Relaxed point defects in Ge2MoO6 (C2/c)

Each is one defect in a periodic cell, named by the atoms that it adds and removes. Nearby atoms may have rearranged, and its site needn't be the most stable one. Unless it was free, the lattice is the bulk crystal's, which may come from another functional.

One O vacancy (Ge24Mo12O71, net moment 24 μB), relaxed in r2SCAN+U:
107
Lattice="1.8967 -9.0345 -5.3206 -4.2202 -9.0345 -15.9453 13.7035 -9.0345 -10.6575" pbc="T T T"
Ge 7 -23.372 -28.082
Mo 9.99 -21.708 -28.005
O 8.652 -23.207 -27.446
O 5.974 -22.423 -27.039
O 10.396 -21.944 -25.927
Ge 6.043 -21.804 -25.421
O 5.464 -20.177 -25.404
Ge 12.055 -21.81 -25.277
O 7.706 -21.931 -24.797
O 7.118 -17.87 -23.578
O 9.508 -20.405 -23.11
O 4.429 -18.709 -23.127
Ge 10.069 -18.782 -22.826
O 4.555 -15.976 -22.744
O 6.658 -20.458 -22.537
Ge 0.037 -18.799 -22.544
Ge 6.103 -18.825 -22.525
Mo 3.087 -17.222 -22.534
O 11.682 -18.717 -21.998
O 1.705 -18.662 -21.914
O 9.003 -18.229 -21.526
O 6.161 -18.239 -20.892
O 3.485 -17.422 -20.449
O 8.562 -15.682 -20.394
O 13.515 -20.17 -20.064
Ge 9.072 -17.295 -20.053
Mo 7.15 -14.385 -20.046
Mo 12.058 -18.917 -19.902
O -1.626 -15.961 -19.851
Ge 5.151 -17.291 -19.832
O 5.705 -15.657 -19.839
O 10.704 -17.438 -19.345
O 3.139 -13.736 -19.055
O 8.002 -17.865 -18.784
O 10.282 -13.84 -18.583
O 0.355 -13.881 -18.548
O 7.551 -14.168 -17.962
O -2.386 -14.154 -17.898
O -2.313 -11.367 -17.684
O 12.523 -15.978 -17.357
Ge 3.204 -14.293 -17.413
Mo 6.216 -12.679 -17.4
O 2.601 -15.91 -17.34
Ge -0.732 -14.371 -17.267
Ge 9.201 -14.334 -17.307
Mo 11.062 -17.247 -17.248
O 9.648 -15.946 -16.889
O 4.871 -14.167 -16.801
O 2.221 -13.273 -16.396
O 12.12 -13.323 -16.429
O -0.577 -13.308 -15.893
O 9.328 -13.268 -15.937
O -2.947 -9.287 -15.938
O 6.612 -12.899 -15.306
O 6.656 -15.694 -15.082
Ge 12.173 -12.775 -14.781
Mo 5.266 -14.375 -14.721
Ge 2.256 -12.772 -14.736
Ge 8.265 -12.759 -14.651
O 1.655 -11.153 -14.631
O 13.486 -15.523 -14.463
Mo 0.231 -9.854 -14.537
Ge -2.939 -8.569 -14.33
O -1.217 -11.162 -14.2
O 8.738 -11.161 -14.209
O 3.923 -12.897 -14.12
O -1.17 -8.459 -13.918
O 1.296 -13.822 -13.73
O 11.123 -13.702 -13.749
O 8.371 -13.82 -13.277
O 3.324 -8.882 -12.89
O 0.649 -9.659 -12.459
O 10.539 -9.669 -12.485
O 5.695 -11.427 -12.405
Mo 4.31 -12.739 -12.033
Ge 6.179 -9.813 -12.027
Mo -0.698 -8.193 -11.874
O 2.863 -11.467 -11.817
O 12.762 -11.403 -11.814
Ge 2.307 -9.831 -11.835
Ge 12.195 -9.773 -11.833
O -2.212 -6.961 -11.541
O 7.825 -9.686 -11.354
O 5.129 -9.3 -10.722
O 7.434 -13.253 -10.592
O 2.362 -9.205 -10.212
O 12.243 -9.109 -10.217
O -0.312 -8.375 -9.794
O 9.517 -8.394 -9.845
Mo 8.222 -9.897 -9.254
Ge 5.226 -8.263 -9.322
Ge 1.349 -8.232 -9.177
Ge 11.158 -8.148 -9.228
O 1.919 -6.603 -9.2
O 6.822 -11.197 -8.846
O 6.878 -8.418 -8.665
O 4.171 -8.727 -8.002
O 1.403 -8.815 -7.541
O 3.768 -5.166 -7.295
Ge -0.59 -5.324 -6.757
Ge 5.432 -5.276 -6.651
O 5.933 -6.865 -6.208
O 1.07 -5.201 -6.096
O 2.834 -3.983 -4.641
Mo 1.435 -5.402 -4.026
Ge 4.471 -3.767 -3.964
O 0.131 -3.868 -3.493

One Ge vacancy (Ge23Mo12O72, net moment 20 μB), relaxed in r2SCAN+U:
107
Lattice="1.8967 -9.0345 -5.3206 -4.2202 -9.0345 -15.9453 13.7035 -9.0345 -10.6575" pbc="T T T"
Mo 10.042 -21.873 -28.064
Ge 6.967 -23.346 -28.046
O 8.628 -23.238 -27.419
O 6.005 -22.344 -26.991
O 10.405 -22.015 -25.961
Ge 12.064 -21.934 -25.312
Ge 5.966 -21.81 -25.347
O 5.393 -20.202 -25.213
Ge 7.135 -17.395 -25.148
O 7.644 -21.959 -24.66
O 9.748 -17.772 -24.11
O 7.005 -17.841 -23.468
O 4.355 -18.685 -23.074
O 9.368 -20.4 -22.836
Ge 9.886 -18.561 -22.671
O 4.489 -15.934 -22.723
Ge 0.125 -19.092 -22.642
Ge 6.02 -18.862 -22.466
Mo 3.049 -17.174 -22.502
O 11.55 -18.581 -21.898
O 1.674 -18.683 -21.829
O 8.825 -18.35 -21.294
O 6.061 -18.36 -20.8
O 3.434 -17.398 -20.43
O 8.522 -15.7 -20.419
O -1.325 -15.584 -20.372
O 13.549 -20.163 -20.136
Mo 7.13 -14.442 -20.022
Mo 12.05 -18.977 -19.861
Ge 9.012 -17.3 -19.923
O 5.678 -15.688 -19.918
Ge 5.092 -17.317 -19.797
O 10.671 -17.349 -19.375
O 3.137 -13.856 -19.033
O 7.906 -17.772 -18.659
O 0.388 -13.725 -18.591
O 10.253 -13.82 -18.53
O 12.223 -18.666 -18.003
O -2.361 -14.358 -18.046
O 7.535 -14.154 -17.967
O -1.972 -11.733 -17.693
O 12.52 -15.909 -17.504
Ge -0.721 -14.304 -17.408
Ge 3.189 -14.284 -17.35
Mo 6.24 -12.626 -17.414
Mo 11.158 -17.269 -17.291
O 2.615 -15.922 -17.271
Ge 9.191 -14.401 -17.264
O 4.715 -11.463 -17.178
O 9.596 -16.007 -16.87
O 4.881 -14.136 -16.797
O 12.08 -13.345 -16.374
O 2.212 -13.211 -16.369
O -3.032 -9.533 -16.232
O 9.286 -13.289 -15.929
O -0.582 -13.632 -15.831
O 6.59 -12.948 -15.362
O 6.546 -15.755 -14.981
O 13.747 -15.75 -14.691
Mo 5.236 -14.36 -14.714
Ge 12.204 -12.767 -14.74
Ge 2.255 -12.654 -14.713
Ge 8.242 -12.771 -14.634
O 1.646 -11.011 -14.646
Mo 0.131 -9.818 -14.542
O -1.131 -11.27 -14.425
O 13.857 -13.007 -14.155
O 8.578 -11.155 -14.232
O 3.923 -12.833 -14.139
O -0.905 -8.568 -13.794
O 11.125 -13.679 -13.706
O 1.236 -13.617 -13.695
O 8.315 -13.863 -13.276
O 3.215 -8.737 -12.803
O 5.61 -14.173 -12.603
O 5.715 -11.389 -12.433
O 0.612 -9.671 -12.337
Mo 4.307 -12.648 -12.051
O 13.087 -11.357 -12.096
Ge 6.209 -9.791 -11.97
O 2.847 -11.397 -11.871
Mo -0.708 -8.188 -11.825
O -2.001 -6.918 -11.804
Ge 2.292 -9.772 -11.746
Ge 13.242 -9.707 -11.5
O 7.835 -9.666 -11.299
O 5.086 -9.314 -10.722
O 7.409 -13.21 -10.6
O 12.109 -9.559 -10.217
O 2.39 -9.19 -10.105
O 9.672 -8.452 -9.859
O -0.259 -8.413 -9.909
Ge 5.219 -8.316 -9.31
Mo 8.254 -9.789 -9.246
O 1.819 -6.522 -9.204
Ge 1.346 -8.18 -9.135
O 6.758 -11.061 -8.899
O 6.88 -8.35 -8.662
O 4.217 -8.954 -8.038
O 1.173 -8.583 -7.469
Ge -0.639 -5.265 -6.774
Ge 5.37 -5.267 -6.633
O 5.875 -6.857 -6.183
O 1.039 -5.124 -6.137
O 2.777 -3.825 -4.668
Mo 1.586 -5.551 -4.219
Ge 4.418 -3.622 -4.022
